Relaxed structures from a DFT study of a C vacancy near the interface of SiO2 on the polar faces of 4H-SiC

They can include metastable forms and reference structures, such as a clean host or a free molecule. Learned potentials proposed many of the starting structures, and made any amorphous part.

A periodic cell (C181H16O126Si240, charge +1, net moment 1 μB), relaxed in HSE06:
563
Lattice="10.6704 11.089 0 -11.524 11.089 0 -0.8096 0.6209 25.9901" pbc="T T T"
C 4.067 4.625 0.503
C 3.639 15.712 0.519
C 3.178 7.613 0.628
C 2.747 18.705 0.638
C 0.976 5.292 0.732
C 6.176 6.843 0.683
C -4.936 6.854 0.718
C -2.815 9.022 0.715
C 8.28 9.023 0.703
C -3.551 12.124 0.741
C 7.543 12.129 0.742
C -6.583 12.714 0.656
C 4.514 12.708 0.672
C 0.552 16.38 0.731
C 1.892 2.374 0.77
C -1.078 3.045 0.805
C -1.904 6.061 0.824
C 0.198 8.282 0.831
C -5.784 9.809 0.792
C 5.315 9.809 0.784
C -8.774 10.553 0.771
C 2.327 10.55 0.779
C -0.664 11.193 0.781
C 10.43 11.196 0.777
C 1.468 13.46 0.776
C -1.5 14.13 0.801
C -4.48 14.965 0.778
C 6.61 14.969 0.8
C -2.327 17.145 0.807
C -0.237 19.371 0.813
Si 2.758 5.84 1.169
Si -7.891 13.978 1.236
Si 3.207 13.977 1.247
Si 2.332 16.932 1.18
Si -6.216 8.078 1.342
Si 4.898 8.065 1.293
Si -4.056 10.318 1.28
Si 7.044 10.321 1.27
Si -5.777 16.204 1.281
Si 5.314 16.21 1.306
Si -3.657 18.398 1.339
Si 0.613 3.572 1.395
Si -2.354 4.312 1.405
Si -3.238 7.314 1.36
Si 1.915 8.81 1.354
Si -1.107 9.493 1.389
Si -7.057 11.036 1.369
Si 4.041 11.025 1.374
Si -10.059 11.744 1.389
Si 1.038 11.743 1.392
Si -4.92 13.253 1.354
Si 6.176 13.254 1.369
Si 0.187 14.661 1.395
Si -2.777 15.398 1.392
Si -0.644 17.665 1.44
Si 1.474 19.901 1.352
Si -1.536 20.582 1.38
Si -0.216 6.576 1.453
Si -1.884 12.446 1.508
Si 9.213 12.447 1.508
C 2.756 5.835 3.124
C 2.33 16.923 3.133
C -3.214 7.313 3.244
C 4.924 8.026 3.168
C -6.215 8.066 3.225
C -4.055 10.305 3.199
C 7.039 10.306 3.192
C -7.058 11.03 3.247
C -4.924 13.23 3.24
C -7.9 13.981 3.165
C 3.199 13.971 3.176
C -5.784 16.182 3.185
C 5.304 16.192 3.207
C -3.633 18.396 3.225
C 1.483 19.888 3.239
C 0.624 3.604 3.272
C -2.357 4.35 3.278
C -0.208 6.568 3.309
C 1.93 8.797 3.263
C -1.084 9.515 3.272
C 4.041 11.008 3.275
C 1.048 11.75 3.273
C -10.052 11.752 3.268
C -1.916 12.47 3.342
C 9.179 12.471 3.342
C 6.169 13.225 3.257
C 0.198 14.691 3.273
C -2.781 15.437 3.264
C -0.64 17.653 3.293
C -1.521 20.605 3.262
Si 2.345 4.118 3.822
Si 4.46 6.314 3.793
Si -4.502 8.566 3.841
Si 6.616 8.559 3.806
Si 3.675 9.236 3.808
Si -6.209 14.464 3.838
Si 1.919 15.207 3.828
Si -4.079 16.674 3.845
Si 4.025 17.425 3.829
Si 0.214 1.89 3.926
Si -0.646 4.839 3.9
Si -3.656 5.589 3.861
Si 1.513 7.067 3.861
Si -1.509 7.8 3.896
Si -7.487 9.302 3.869
Si 0.631 10.024 3.886
Si -2.365 10.745 3.905
Si 8.731 10.745 3.9
Si -5.348 11.51 3.864
Si 5.746 11.501 3.873
Si -8.336 12.262 3.858
Si 2.759 12.254 3.864
Si -0.214 12.981 3.928
Si -3.222 13.715 3.891
Si 7.874 13.714 3.899
Si 4.885 14.468 3.852
Si -1.074 15.928 3.893
Si 1.076 18.155 3.854
Si -1.933 18.887 3.883
Si 0.196 21.11 3.882
C 2.343 4.133 5.734
C 4.445 6.344 5.7
C -4.506 8.565 5.739
C 6.582 8.573 5.708
C -6.214 14.472 5.738
C 1.915 15.213 5.739
C -4.084 16.684 5.737
C 4.026 17.43 5.732
C 1.065 18.162 5.748
C 0.198 1.898 5.799
C -0.646 4.859 5.777
C -3.655 5.594 5.751
C 1.536 7.12 5.759
C -1.508 7.811 5.777
C -7.491 9.304 5.762
C 0.626 10.048 5.78
C -2.371 10.755 5.784
C 8.713 10.753 5.781
C -5.354 11.506 5.755
C 5.695 11.462 5.768
C -8.341 12.264 5.76
C 2.737 12.261 5.766
C -0.233 12.992 5.801
C -3.23 13.721 5.77
C 7.858 13.71 5.778
C 4.881 14.464 5.752
C -1.083 15.94 5.77
C -1.945 18.898 5.765
C 0.191 21.119 5.775
Si 4.903 8.043 6.311
Si 0.641 3.629 6.385
Si -2.372 4.361 6.378
Si 2.765 5.845 6.388
Si -0.21 6.595 6.382
Si -3.234 7.327 6.367
Si -6.213 8.067 6.373
Si -1.095 9.531 6.41
Si -4.084 10.277 6.399
Si 7.01 10.274 6.402
Si -7.061 11.026 6.391
Si -10.043 11.757 6.405
Si 1.037 11.775 6.419
Si -1.951 12.487 6.39
Si 9.15 12.482 6.39
Si -4.94 13.226 6.377
Si 6.14 13.218 6.39
Si -7.913 13.983 6.386
Si 3.185 13.992 6.4
Si 0.21 14.723 6.385
Si -2.796 15.449 6.37
Si -5.788 16.196 6.353
Si 5.302 16.201 6.366
Si 2.335 16.935 6.386
Si -0.644 17.668 6.37
Si -3.658 18.409 6.355
Si 1.48 19.887 6.39
Si -1.516 20.621 6.399
Si 1.872 8.851 6.464
Si 3.98 11.07 6.473
C -3.237 7.336 8.239
C 4.854 8.096 8.209
C -2.798 15.452 8.244
C -5.806 16.21 8.23
C 5.296 16.203 8.245
C -0.644 17.676 8.243
C -3.671 18.43 8.224
C 0.644 3.632 8.259
C -2.367 4.359 8.251
C 2.758 5.848 8.277
C -0.21 6.589 8.251
C -6.213 8.067 8.266
C -9.193 8.8 8.278
C 1.9 8.811 8.316
C -1.089 9.541 8.288
C -4.086 10.284 8.287
C 7.007 10.282 8.286
C -7.065 11.025 8.285
C 4.023 11.035 8.329
C -10.047 11.762 8.291
C 1.046 11.767 8.302
C -1.952 12.485 8.258
C 9.147 12.482 8.258
C -4.948 13.221 8.256
C 6.148 13.215 8.265
C -7.913 13.979 8.281
C 3.182 13.98 8.292
C 0.214 14.723 8.26
C 2.329 16.935 8.281
C -1.517 20.628 8.279
Si -1.938 6.118 8.827
Si -4.536 14.952 8.831
Si 6.563 14.952 8.839
Si -2.366 17.208 8.82
Si -1.058 3.107 8.851
Si 1.05 5.348 8.915
Si -4.936 6.835 8.891
Si -7.911 7.571 8.918
Si 3.18 7.568 8.92
Si 0.179 8.303 8.919
Si -2.808 9.05 8.908
Si -5.792 9.788 8.923
Si 5.306 9.795 8.926
Si -8.767 10.526 8.916
Si 2.317 10.54 8.95
Si -11.763 11.269 8.909
Si -0.673 11.274 8.918
Si -3.655 12.012 8.918
Si 7.446 12.011 8.921
Si -6.645 12.744 8.94
Si -9.616 13.492 8.925
Si 1.476 13.501 8.935
Si -1.488 14.2 8.85
Si -7.494 15.699 8.916
Si 3.603 15.706 8.924
Si 0.622 16.441 8.913
Si -5.369 17.929 8.862
Si -0.231 19.394 8.9
Si -3.229 20.14 8.902
Si 4.454 12.763 8.964
C -1.047 3.096 10.708
C -1.937 6.124 10.671
C -1.476 14.187 10.707
C -4.547 14.944 10.677
C 6.553 14.94 10.685
C -2.369 17.216 10.664
C 1.049 5.347 10.818
C -4.934 6.834 10.784
C -7.907 7.572 10.82
C 3.19 7.574 10.816
C 0.187 8.299 10.799
C -2.806 9.05 10.798
C -5.792 9.788 10.824
C 5.302 9.788 10.821
C -8.773 10.528 10.801
C 2.319 10.533 10.821
C -11.769 11.278 10.796
C -0.674 11.28 10.803
C -3.651 12.018 10.824
C 7.447 12.016 10.825
C -9.619 13.503 10.827
C 1.476 13.505 10.835
C -7.491 15.702 10.816
C 3.607 15.703 10.825
C 0.62 16.437 10.818
C -5.371 17.932 10.76
C -0.237 19.388 10.786
C -3.233 20.14 10.79
C -6.648 12.744 10.864
C 4.449 12.748 10.88
Si -2.367 4.357 11.093
Si -2.797 15.449 11.087
Si -5.329 5.098 11.39
Si -0.263 6.562 11.402
Si -3.219 7.303 11.389
Si -9.204 8.803 11.418
Si 1.89 8.804 11.426
Si -1.092 9.549 11.402
Si -4.083 10.286 11.441
Si 7.017 10.284 11.439
Si -10.055 11.768 11.406
Si 1.036 11.774 11.42
Si -4.924 13.259 11.448
Si -5.759 16.189 11.377
Si -0.69 17.656 11.394
Si -3.649 18.395 11.376
Si -1.513 20.636 11.392
Si -1.513 1.429 11.455
Si 0.6 3.624 11.458
Si 2.761 5.847 11.453
Si -6.2 8.065 11.465
Si 4.895 8.067 11.464
Si -7.079 11.002 11.48
Si 4.017 11.005 11.489
Si -1.944 12.522 11.458
Si 6.178 13.26 11.458
Si -7.927 13.994 11.499
Si 3.168 14 11.511
Si 0.17 14.718 11.461
Si 2.332 16.939 11.456
C -2.362 4.341 12.814
C -2.79 15.431 12.808
C -5.283 5.085 13.266
C -0.29 6.534 13.297
C -3.2 7.272 13.28
C -9.224 8.8 13.289
C 1.873 8.799 13.295
C -1.086 9.562 13.266
C -4.082 10.285 13.326
C 7.014 10.284 13.323
C -10.052 11.77 13.26
C 1.043 11.773 13.27
C -5.712 16.178 13.254
C -0.719 17.624 13.29
C -3.632 18.362 13.268
C -1.513 20.65 13.258
C -1.519 1.455 13.427
C 0.559 3.629 13.405
C 2.78 5.863 13.352
C -6.182 8.059 13.402
C 4.914 8.059 13.398
C -7.082 10.984 13.4
C 4.016 10.984 13.406
C -1.947 12.547 13.43
C -4.908 13.273 13.375
C 6.191 13.271 13.384
C 0.13 14.72 13.409
C 2.352 16.952 13.357
C -7.946 14.015 13.457
C 3.15 14.017 13.466
Si -0.908 4.795 13.844
Si -3.463 5.439 13.79
Si -1.507 7.817 13.845
Si -1.338 15.887 13.84
Si -3.892 16.53 13.782
Si -1.935 18.906 13.836
Si -2.745 2.885 13.874
Si -6.546 6.302 13.921
Si 4.551 6.302 13.916
Si 1.416 7.074 13.895
Si -10.484 10.05 13.88
Si 0.612 10.05 13.887
Si -2.375 10.779 13.931
Si 8.725 10.777 13.925
Si -3.175 13.976 13.87
Si 0.987 18.165 13.892
Si 0.221 1.876 13.991
Si 2.241 4.2 14.038
Si -4.438 8.53 13.958
Si 6.659 8.529 13.953
Si -7.547 9.218 14.032
Si 3.551 9.218 14.035
Si -5.36 11.524 13.964
Si 5.74 11.523 13.968
Si -8.368 12.24 13.959
Si 2.729 12.242 13.966
Si -0.209 12.968 13.997
Si -6.18 14.51 13.952
Si 4.918 14.509 13.963
Si 1.812 15.292 14.045
C -2.381 4.41 15.13
C -2.814 15.504 15.125
H 1.259 7.142 15.342
H 0.824 18.235 15.339
O -6.307 6.165 15.546
O 4.792 6.166 15.541
O -1.562 7.946 15.473
O -10.433 10.218 15.522
O 0.665 10.217 15.528
O -1.994 19.031 15.464
O 0.423 1.66 15.648
O -4.108 8.563 15.586
O 6.987 8.561 15.581
O -7.778 8.94 15.647
O 3.323 8.938 15.649
O -2.367 10.514 15.558
O 8.729 10.511 15.553
O -5.465 11.542 15.578
O 5.635 11.535 15.582
O -8.578 12.12 15.586
O 2.519 12.119 15.593
O -6.013 14.727 15.579
O 5.083 14.724 15.59
O 1.984 4.492 15.65
O -0.005 12.75 15.654
O 1.553 15.58 15.657
Si -2.614 9.004 16.125
Si -3.042 20.09 16.12
H -2.398 4.45 16.215
Si -10.001 11.635 16.216
Si 1.095 11.635 16.221
H -2.833 15.545 16.21
Si -6.343 16.008 16.512
Si 4.752 16.008 16.518
H -0.703 1.774 17.088
Si 2.393 5.138 17.089
O 2.438 6.753 17.083
Si -8.029 8.25 17.11
Si 3.072 8.247 17.111
Si -5.31 11.841 17.144
Si 5.789 11.839 17.147
H -1.13 12.862 17.091
Si 1.964 16.23 17.094
O 2.007 17.844 17.082
O -4.078 12.865 17.325
O 7.02 12.863 17.325
O -7.651 15.661 17.391
O 3.443 15.664 17.397
O -5.261 16.37 17.647
O -4.836 5.282 17.653
O -2.35 8.945 17.69
O -6.642 12.553 17.742
O 4.456 12.551 17.743
O -2.778 20.031 17.685
O -6.573 8.192 17.793
O 4.528 8.19 17.793
O -9.879 11.495 17.814
O 1.217 11.494 17.82
O -1.083 1.551 17.946
O -5.038 10.407 17.855
O 6.062 10.406 17.86
O -1.512 12.638 17.949
O -9.025 9.101 18.058
O 2.075 9.099 18.058
O 1.501 4.591 18.32
O 1.075 15.684 18.328
Si -2.922 13.248 18.385
Si 8.176 13.247 18.386
O -2.392 3.78 18.51
O -2.816 14.87 18.507
Si -5.528 9.073 18.636
Si 5.572 9.071 18.639
O -2.158 6.48 18.71
O -2.581 17.569 18.707
Si -2.716 7.987 18.934
Si -9.624 10.323 18.934
Si 1.473 10.319 18.936
Si -3.139 19.075 18.932
O -4.326 8.074 19.038
O -4.749 19.163 19.041
Si -6.979 13.31 19.138
Si 4.118 13.308 19.139
Si -5.23 5.04 19.247
Si -5.654 16.13 19.242
O -8.54 13.697 19.268
O 2.556 13.694 19.267
O -6.052 14.579 19.407
O 5.044 14.577 19.41
Si -2.412 5.073 19.485
Si -2.836 16.163 19.483
Si 1.879 3.712 19.643
Si 1.455 14.8 19.647
H -6.279 5.938 19.72
O 0.065 10.016 19.655
H -6.703 17.03 19.713
O -0.36 21.112 19.657
O 7.748 12.547 19.78
O -3.352 12.552 19.782
O -6.237 9.563 19.987
O 4.859 9.559 19.988
O -3.887 5.23 20.131
O -4.312 16.32 20.126
O 0.524 3.011 20.181
O -8.588 10.663 20.154
O 2.507 10.658 20.157
O 0.099 14.099 20.185
O -2.057 8.595 20.262
O -6.571 12.259 20.285
O 4.525 12.256 20.285
O -2.477 19.683 20.257
O -1.322 4.85 20.648
O -1.746 15.94 20.646
Si -7.042 10.771 20.666
Si 4.054 10.768 20.666
Si -1.01 9.687 20.812
Si -1.433 20.775 20.814
O 2.433 4.657 20.867
O 2.013 15.738 20.875
Si -0.517 3.597 21.287
O -1.849 10.977 21.311
O 9.247 10.972 21.315
Si 8.249 12.25 21.279
Si -2.848 12.253 21.279
Si -0.942 14.688 21.288
O -1.553 2.456 21.736
O -1.979 13.548 21.737
O 1.056 6.695 21.761
O 0.645 17.782 21.766
O -0.243 9.01 22.07
O -0.663 20.094 22.068
Si 1.654 5.242 22.168
O -6.578 10.684 22.218
O 4.518 10.682 22.218
O -4.169 12.023 22.209
O 6.925 12.024 22.207
Si 1.236 16.326 22.175
O 0.413 4.216 22.482
O -0.012 15.306 22.484
Si 0.197 7.632 22.759
Si -0.22 18.718 22.761
Si -5.466 11.522 23.063
Si 5.628 11.522 23.061
O -1.118 6.788 23.227
O -1.536 17.869 23.22
O 2.536 5.49 23.504
O 2.116 16.567 23.514
O -6.287 12.648 23.853
O 4.802 12.644 23.853
O 1.151 7.92 24.043
O -2.264 4.462 24.134
O -2.68 15.54 24.127
O 0.727 19.003 24.05
O -7.403 14.778 24.235
O -1.336 2.031 24.34
O -6.016 5.985 24.334
O -7.156 8.178 24.291
O -4.413 8.235 24.311
O 3.943 8.176 24.279
O -4.923 10.639 24.293
O 6.17 10.643 24.293
O -1.749 13.112 24.34
O 3.708 14.779 24.26
O -6.443 17.07 24.302
O -4.834 19.329 24.283
O -8.71 10.11 24.354
O 2.396 10.113 24.356
O -2.376 10.367 24.363
O -11.092 11.247 24.352
O 0.009 11.234 24.361
O -8.89 12.664 24.383
O 2.206 12.668 24.396
O -2.806 21.465 24.354
Si -1.498 5.874 24.494
Si -1.917 16.955 24.486
Si -7.84 16.254 24.6
Si 3.259 16.253 24.619
Si -5.774 7.507 24.84
Si 5.333 7.501 24.809
Si -8.652 8.555 24.777
Si 2.447 8.555 24.765
Si -3.776 9.666 24.848
Si 7.322 9.669 24.835
Si -7.437 13.283 24.759
Si 3.663 13.281 24.771
Si -9.592 11.316 24.918
Si 1.509 11.315 24.923
Si -1.457 11.619 24.907
Si 9.638 11.627 24.903
Si -2.296 3.12 25.07
Si -2.713 14.2 25.066
O -0.092 5.658 25.314
O -0.514 16.742 25.312
O -2.525 6.766 25.385
O -4.06 13.218 25.357
O 7.024 13.232 25.361
O -2.954 17.844 25.367
H 0.997 3.004 25.667
H -0.619 8.858 25.726
H -6.623 10.44 25.69
H 4.472 10.463 25.682
H 0.577 14.09 25.672
H -5.257 15.569 25.674
H 5.829 15.573 25.696
H -1.065 19.948 25.708
